Relaxed surfaces of AlCuRu8 (P2/m)

Miller indices refer to the conventional cell with roughly a = 4.7 Å, b = 2.7 Å, c = 21.2 Å, beta = 90.0°. A slab's termination, or an adsorbate's site, needn't be the most stable one. Unless it was free, the lattice is the bulk crystal's, which may come from another functional.

A (001) slab (2 Al, 2 Cu and 16 Ru atoms), relaxed in r2SCAN:
20
Lattice="2.709 0 0 0 4.6723 0 0 0 33.6614" pbc="T T F"
Al 0 1.625 7.297
Cu 1.354 3.944 7.275
Ru 1.354 0.828 9.411
Ru 0 3.187 9.416
Ru 0 1.62 11.486
Ru 1.354 3.951 11.517
Ru 1.354 0.843 13.626
Ru 0 3.172 13.624
Ru 0 1.62 15.765
Ru 1.354 3.951 15.769
Ru 1.354 0.839 17.892
Ru 0 3.17 17.896
Ru 0 1.619 20.037
Ru 1.354 3.948 20.036
Ru 1.354 0.84 22.145
Ru 0 3.17 22.175
Ru 0 1.603 24.245
Ru 1.354 3.962 24.251
Cu 1.354 0.847 26.387
Al 0 3.166 26.365

A (001) slab with C added as an adsorbate (8 Al, 1 C, 8 Cu and 64 Ru atoms), relaxed in r2SCAN with the first 40 atoms held:
81
Lattice="5.4179 4.6723 0 -5.4179 4.6723 0 0 0 33.6614" pbc="T T F"
Al 0 1.625 6.047
Cu -4.063 3.944 6.025
Cu -1.354 3.944 6.025
Cu 1.354 3.944 6.025
Cu 4.063 3.944 6.025
Al -2.709 6.297 6.047
Al 0 6.297 6.047
Al 2.709 6.297 6.047
Ru -2.709 3.187 8.166
Ru 0 3.187 8.166
Ru 2.709 3.187 8.166
Ru -4.063 5.501 8.161
Ru -1.354 5.501 8.161
Ru 1.354 5.501 8.161
Ru 4.063 5.501 8.161
Ru 0 7.86 8.166
Ru 0 1.62 10.236
Ru -2.709 6.293 10.236
Ru 0 6.293 10.236
Ru 2.709 6.293 10.236
Ru -4.063 3.951 10.267
Ru -1.354 3.951 10.267
Ru 1.354 3.951 10.267
Ru 4.063 3.951 10.267
Ru -2.709 3.172 12.374
Ru 0 3.172 12.374
Ru 2.709 3.172 12.374
Ru -4.063 5.515 12.376
Ru -1.354 5.515 12.376
Ru 1.354 5.515 12.376
Ru 4.063 5.515 12.376
Ru 0 7.844 12.374
Ru 0 1.62 14.515
Ru -4.063 3.951 14.519
Ru -1.354 3.951 14.519
Ru 1.354 3.951 14.519
Ru 4.063 3.951 14.519
Ru -2.709 6.293 14.515
Ru 0 6.293 14.515
Ru 2.709 6.293 14.515
Ru 0 3.177 16.644
Ru -4.065 5.519 16.642
Ru -1.353 5.518 16.647
Ru 1.353 5.518 16.647
Ru 4.065 5.519 16.642
Ru -2.708 3.177 16.659
Ru 2.708 3.177 16.659
Ru 0 7.85 16.663
Ru 0 1.621 18.802
Ru -1.35 3.948 18.791
Ru 1.35 3.948 18.791
Ru -4.061 3.958 18.787
Ru 4.061 3.958 18.787
Ru -2.713 6.29 18.783
Ru 0 6.292 18.79
Ru 2.713 6.29 18.783
Ru -2.7 3.17 20.912
Ru 0 3.158 20.926
Ru 2.7 3.17 20.912
Ru -4.08 5.528 20.894
Ru -1.357 5.52 20.89
Ru 1.357 5.52 20.89
Ru 4.08 5.528 20.894
Ru 0 7.86 20.902
Ru -4.079 3.957 22.984
Ru -1.364 3.974 23
Ru 1.364 3.974 23
Ru 4.079 3.957 22.984
Ru -2.699 6.282 22.982
Ru 0 6.277 22.978
Ru 2.699 6.282 22.982
Ru 0 1.608 23.402
Al -2.693 3.117 25.105
Al 2.693 3.117 25.105
Al 0 7.854 25.111
Al 0 3.646 25.212
Cu -3.775 5.328 25.249
Cu 3.775 5.328 25.249
Cu -1.339 5.64 25.172
Cu 1.339 5.64 25.172
C 0 1.671 25.263

A (001) slab with C added as an adsorbate (8 Al, 1 C, 8 Cu and 64 Ru atoms), relaxed in r2SCAN with the first 40 atoms held:
81
Lattice="5.4179 4.6723 0 -5.4179 4.6723 0 0 0 33.6614" pbc="T T F"
Al 0 1.625 6.047
Cu -4.063 3.944 6.025
Cu -1.354 3.944 6.025
Cu 1.354 3.944 6.025
Cu 4.063 3.944 6.025
Al -2.709 6.297 6.047
Al 0 6.297 6.047
Al 2.709 6.297 6.047
Ru -2.709 3.187 8.166
Ru 0 3.187 8.166
Ru 2.709 3.187 8.166
Ru -4.063 5.501 8.161
Ru -1.354 5.501 8.161
Ru 1.354 5.501 8.161
Ru 4.063 5.501 8.161
Ru 0 7.86 8.166
Ru 0 1.62 10.236
Ru -2.709 6.293 10.236
Ru 0 6.293 10.236
Ru 2.709 6.293 10.236
Ru -4.063 3.951 10.267
Ru -1.354 3.951 10.267
Ru 1.354 3.951 10.267
Ru 4.063 3.951 10.267
Ru -2.709 3.172 12.374
Ru 0 3.172 12.374
Ru 2.709 3.172 12.374
Ru -4.063 5.515 12.376
Ru -1.354 5.515 12.376
Ru 1.354 5.515 12.376
Ru 4.063 5.515 12.376
Ru 0 7.844 12.374
Ru 0 1.62 14.515
Ru -4.063 3.951 14.519
Ru -1.354 3.951 14.519
Ru 1.354 3.951 14.519
Ru 4.063 3.951 14.519
Ru -2.709 6.293 14.515
Ru 0 6.293 14.515
Ru 2.709 6.293 14.515
Ru -2.709 3.177 16.648
Ru 0.002 3.179 16.644
Ru 2.707 3.179 16.644
Ru 1.354 5.516 16.639
Ru 0 7.85 16.648
Ru -4.063 5.518 16.656
Ru -1.355 5.516 16.653
Ru 4.064 5.516 16.653
Ru 0.001 1.627 18.785
Ru -4.063 3.952 18.789
Ru -1.348 3.951 18.789
Ru 1.354 3.955 18.803
Ru 4.057 3.951 18.789
Ru -2.71 6.299 18.785
Ru 0.009 6.288 18.787
Ru 2.7 6.288 18.787
Ru -2.706 3.175 20.9
Ru 0.016 3.179 20.921
Ru 2.693 3.179 20.921
Ru -4.063 5.528 20.89
Ru -1.346 5.517 20.895
Ru 1.354 5.503 20.92
Ru 4.055 5.517 20.895
Ru -0.003 7.847 20.9
Ru 0.002 1.602 22.99
Ru -4.063 3.967 22.965
Ru -1.352 3.965 22.985
Ru 4.061 3.965 22.985
Ru -2.711 6.275 22.99
Ru -0.015 6.31 22.987
Ru 2.724 6.31 22.987
Ru 1.354 3.981 23.319
Al -2.721 3.335 25.133
Cu -4.063 5.468 25.124
Al 0.012 8.008 25.133
Al -0.192 2.91 25.214
Al 2.901 2.91 25.214
Cu -1.285 5.464 25.153
Cu 3.994 5.464 25.153
Cu 1.354 5.965 25.226
C 1.354 4.094 25.265

A (001) slab with C added as an adsorbate (8 Al, 1 C, 8 Cu and 64 Ru atoms), relaxed in r2SCAN with the first 40 atoms held:
81
Lattice="5.4179 4.6723 0 -5.4179 4.6723 0 0 0 33.6614" pbc="T T F"
Al 0 1.625 6.047
Cu -4.063 3.944 6.025
Cu -1.354 3.944 6.025
Cu 1.354 3.944 6.025
Cu 4.063 3.944 6.025
Al -2.709 6.297 6.047
Al 0 6.297 6.047
Al 2.709 6.297 6.047
Ru -2.709 3.187 8.166
Ru 0 3.187 8.166
Ru 2.709 3.187 8.166
Ru -4.063 5.501 8.161
Ru -1.354 5.501 8.161
Ru 1.354 5.501 8.161
Ru 4.063 5.501 8.161
Ru 0 7.86 8.166
Ru 0 1.62 10.236
Ru -2.709 6.293 10.236
Ru 0 6.293 10.236
Ru 2.709 6.293 10.236
Ru -4.063 3.951 10.267
Ru -1.354 3.951 10.267
Ru 1.354 3.951 10.267
Ru 4.063 3.951 10.267
Ru -2.709 3.172 12.374
Ru 0 3.172 12.374
Ru 2.709 3.172 12.374
Ru -4.063 5.515 12.376
Ru -1.354 5.515 12.376
Ru 1.354 5.515 12.376
Ru 4.063 5.515 12.376
Ru 0 7.844 12.374
Ru 0 1.62 14.515
Ru -4.063 3.951 14.519
Ru -1.354 3.951 14.519
Ru 1.354 3.951 14.519
Ru 4.063 3.951 14.519
Ru -2.709 6.293 14.515
Ru 0 6.293 14.515
Ru 2.709 6.293 14.515
Ru 0 3.174 16.647
Ru -2.712 3.177 16.652
Ru 2.712 3.177 16.652
Ru -4.066 5.515 16.65
Ru -1.354 5.518 16.655
Ru 1.354 5.518 16.655
Ru 4.066 5.515 16.65
Ru 0 7.852 16.653
Ru 0 1.615 18.806
Ru -4.062 3.952 18.803
Ru -1.357 3.952 18.78
Ru 1.357 3.952 18.78
Ru 4.062 3.952 18.803
Ru -2.711 6.29 18.777
Ru 0 6.29 18.789
Ru 2.711 6.29 18.777
Ru -2.7 3.164 20.893
Ru 0 3.19 20.883
Ru 2.7 3.164 20.893
Ru -4.061 5.518 20.918
Ru -1.362 5.513 20.894
Ru 1.362 5.513 20.894
Ru 4.061 5.518 20.918
Ru 0 7.84 20.925
Ru -1.358 3.957 22.995
Ru 1.358 3.957 22.995
Ru 0 6.237 22.999
Ru -2.682 6.283 22.986
Ru 2.682 6.283 22.986
Ru 0 1.587 23.08
Ru -4.079 3.94 23.075
Ru 4.079 3.94 23.075
C 0 0.112 24.433
Al 0 3.338 25.125
Al -2.661 3.16 25.155
Al 2.661 3.16 25.155
Cu -1.381 5.512 25.191
Cu 1.381 5.512 25.191
Cu -3.877 5.587 25.279
Cu 3.877 5.587 25.279
Al 0 7.602 25.256

A (001) slab (8 Al, 8 Cu and 64 Ru atoms), relaxed in r2SCAN with the first 40 atoms held:
80
Lattice="5.4179 4.6723 0 -5.4179 4.6723 0 0 0 33.6614" pbc="T T F"
Al 0 1.625 6.047
Cu -4.063 3.944 6.025
Cu -1.354 3.944 6.025
Cu 1.354 3.944 6.025
Cu 4.063 3.944 6.025
Al -2.709 6.297 6.047
Al 0 6.297 6.047
Al 2.709 6.297 6.047
Ru -2.709 3.187 8.166
Ru 0 3.187 8.166
Ru 2.709 3.187 8.166
Ru -4.063 5.501 8.161
Ru -1.354 5.501 8.161
Ru 1.354 5.501 8.161
Ru 4.063 5.501 8.161
Ru 0 7.86 8.166
Ru 0 1.62 10.236
Ru -2.709 6.293 10.236
Ru 0 6.293 10.236
Ru 2.709 6.293 10.236
Ru -4.063 3.951 10.267
Ru -1.354 3.951 10.267
Ru 1.354 3.951 10.267
Ru 4.063 3.951 10.267
Ru -2.709 3.172 12.374
Ru 0 3.172 12.374
Ru 2.709 3.172 12.374
Ru -4.063 5.515 12.376
Ru -1.354 5.515 12.376
Ru 1.354 5.515 12.376
Ru 4.063 5.515 12.376
Ru 0 7.844 12.374
Ru 0 1.62 14.515
Ru -4.063 3.951 14.519
Ru -1.354 3.951 14.519
Ru 1.354 3.951 14.519
Ru 4.063 3.951 14.519
Ru -2.709 6.293 14.515
Ru 0 6.293 14.515
Ru 2.709 6.293 14.515
Ru -2.709 3.175 16.647
Ru 0 3.175 16.648
Ru 2.709 3.175 16.647
Ru -4.064 5.516 16.644
Ru -1.355 5.516 16.644
Ru 1.355 5.516 16.644
Ru 4.064 5.516 16.644
Ru 0 7.847 16.647
Ru 0 1.619 18.785
Ru -4.063 3.948 18.785
Ru -1.355 3.948 18.785
Ru 1.355 3.948 18.785
Ru 4.063 3.948 18.785
Ru -2.709 6.291 18.784
Ru 0 6.291 18.784
Ru 2.709 6.291 18.784
Ru -2.709 3.17 20.918
Ru 0 3.17 20.917
Ru 2.709 3.17 20.918
Ru -4.063 5.514 20.892
Ru -1.355 5.515 20.891
Ru 1.355 5.515 20.891
Ru 4.063 5.514 20.892
Ru 0 7.842 20.919
Ru 0 1.602 22.992
Ru -4.063 3.961 22.993
Ru -1.354 3.961 22.992
Ru 1.354 3.961 22.992
Ru 4.063 3.961 22.993
Ru -2.71 6.275 22.993
Ru 0 6.274 22.994
Ru 2.71 6.275 22.993
Al -2.709 3.165 25.11
Al 0 3.167 25.108
Al 2.709 3.165 25.11
Cu -4.065 5.512 25.134
Cu -1.358 5.505 25.134
Cu 1.358 5.505 25.134
Cu 4.065 5.512 25.134
Al 0 7.836 25.108

A (001) slab with O added as an adsorbate (8 Al, 8 Cu, 1 O and 64 Ru atoms), relaxed in r2SCAN with the first 40 atoms held:
81
Lattice="5.4179 4.6723 0 -5.4179 4.6723 0 0 0 33.6614" pbc="T T F"
Al 0 1.625 6.047
Cu -4.063 3.944 6.025
Cu -1.354 3.944 6.025
Cu 1.354 3.944 6.025
Cu 4.063 3.944 6.025
Al -2.709 6.297 6.047
Al 0 6.297 6.047
Al 2.709 6.297 6.047
Ru -2.709 3.187 8.166
Ru 0 3.187 8.166
Ru 2.709 3.187 8.166
Ru -4.063 5.501 8.161
Ru -1.354 5.501 8.161
Ru 1.354 5.501 8.161
Ru 4.063 5.501 8.161
Ru 0 7.86 8.166
Ru 0 1.62 10.236
Ru -2.709 6.293 10.236
Ru 0 6.293 10.236
Ru 2.709 6.293 10.236
Ru -4.063 3.951 10.267
Ru -1.354 3.951 10.267
Ru 1.354 3.951 10.267
Ru 4.063 3.951 10.267
Ru -2.709 3.172 12.374
Ru 0 3.172 12.374
Ru 2.709 3.172 12.374
Ru -4.063 5.515 12.376
Ru -1.354 5.515 12.376
Ru 1.354 5.515 12.376
Ru 4.063 5.515 12.376
Ru 0 7.844 12.374
Ru 0 1.62 14.515
Ru -4.063 3.951 14.519
Ru -1.354 3.951 14.519
Ru 1.354 3.951 14.519
Ru 4.063 3.951 14.519
Ru -2.709 6.293 14.515
Ru 0 6.293 14.515
Ru 2.709 6.293 14.515
Ru -2.708 3.177 16.649
Ru -4.063 5.52 16.647
Ru -1.354 5.517 16.645
Ru 1.354 5.518 16.645
Ru 4.063 5.517 16.645
Ru -0.001 7.849 16.649
Ru 0 3.178 16.651
Ru 2.709 3.178 16.651
Ru 0.001 1.623 18.792
Ru -4.063 3.954 18.783
Ru -1.354 3.955 18.791
Ru 1.354 3.955 18.791
Ru 4.063 3.955 18.791
Ru -2.71 6.295 18.792
Ru -0.004 6.295 18.789
Ru 2.713 6.295 18.789
Ru -2.708 3.177 20.918
Ru 0.001 3.18 20.928
Ru 2.708 3.18 20.928
Ru -4.063 5.516 20.903
Ru -1.359 5.522 20.91
Ru 1.354 5.527 20.901
Ru 4.068 5.522 20.91
Ru -0.001 7.85 20.918
Ru 0.017 1.621 23.011
Ru -4.063 3.952 22.975
Ru -1.338 3.969 23.021
Ru 1.354 3.989 22.971
Ru 4.047 3.969 23.021
Ru -2.726 6.294 23.011
Ru 0.005 6.277 23.004
Ru 2.704 6.277 23.004
Al -2.707 3.166 25.121
Cu -4.063 5.37 25.11
Cu -1.4 5.536 25.126
Cu 4.109 5.536 25.126
Al -0.002 7.838 25.121
Al -0.022 3.123 25.161
Al 2.731 3.123 25.161
Cu 1.354 5.614 25.198
O 1.354 3.711 26.115

A (001) slab with O added as an adsorbate (8 Al, 8 Cu, 1 O and 64 Ru atoms), relaxed in r2SCAN with the first 40 atoms held:
81
Lattice="5.4179 4.6723 0 -5.4179 4.6723 0 0 0 33.6614" pbc="T T F"
Al 0 1.625 6.047
Cu -4.063 3.944 6.025
Cu -1.354 3.944 6.025
Cu 1.354 3.944 6.025
Cu 4.063 3.944 6.025
Al -2.709 6.297 6.047
Al 0 6.297 6.047
Al 2.709 6.297 6.047
Ru -2.709 3.187 8.166
Ru 0 3.187 8.166
Ru 2.709 3.187 8.166
Ru -4.063 5.501 8.161
Ru -1.354 5.501 8.161
Ru 1.354 5.501 8.161
Ru 4.063 5.501 8.161
Ru 0 7.86 8.166
Ru 0 1.62 10.236
Ru -2.709 6.293 10.236
Ru 0 6.293 10.236
Ru 2.709 6.293 10.236
Ru -4.063 3.951 10.267
Ru -1.354 3.951 10.267
Ru 1.354 3.951 10.267
Ru 4.063 3.951 10.267
Ru -2.709 3.172 12.374
Ru 0 3.172 12.374
Ru 2.709 3.172 12.374
Ru -4.063 5.515 12.376
Ru -1.354 5.515 12.376
Ru 1.354 5.515 12.376
Ru 4.063 5.515 12.376
Ru 0 7.844 12.374
Ru 0 1.62 14.515
Ru -4.063 3.951 14.519
Ru -1.354 3.951 14.519
Ru 1.354 3.951 14.519
Ru 4.063 3.951 14.519
Ru -2.709 6.293 14.515
Ru 0 6.293 14.515
Ru 2.709 6.293 14.515
Ru -2.707 3.177 16.648
Ru -0.002 3.177 16.648
Ru 2.71 3.177 16.647
Ru -4.064 5.518 16.645
Ru -1.354 5.516 16.645
Ru 1.355 5.518 16.645
Ru 4.063 5.518 16.644
Ru -0.001 7.849 16.647
Ru -0.002 1.624 18.788
Ru -4.061 3.95 18.786
Ru -1.354 3.951 18.793
Ru 1.352 3.95 18.786
Ru 4.063 3.953 18.784
Ru -2.709 6.296 18.786
Ru 0 6.296 18.786
Ru 2.711 6.296 18.788
Ru -2.706 3.172 20.929
Ru -0.003 3.172 20.929
Ru 2.711 3.178 20.925
Ru -4.067 5.516 20.893
Ru -1.354 5.524 20.895
Ru 1.358 5.516 20.893
Ru 4.063 5.521 20.902
Ru -0.002 7.85 20.925
Ru 0.003 1.604 23.012
Ru -4.059 3.963 22.989
Ru -1.354 3.97 23.018
Ru 1.35 3.963 22.989
Ru 4.063 3.972 23.027
Ru -2.713 6.284 22.977
Ru 0.004 6.284 22.977
Ru 2.706 6.276 23.012
Al -2.686 3.142 25.146
Al -0.023 3.142 25.146
Al 2.683 3.162 25.13
Cu -3.974 5.456 25.108
Cu 1.265 5.456 25.108
Cu -1.354 5.648 25.099
Al 0.026 7.834 25.13
Cu 4.063 5.397 25.191
O -1.354 2.583 26.188
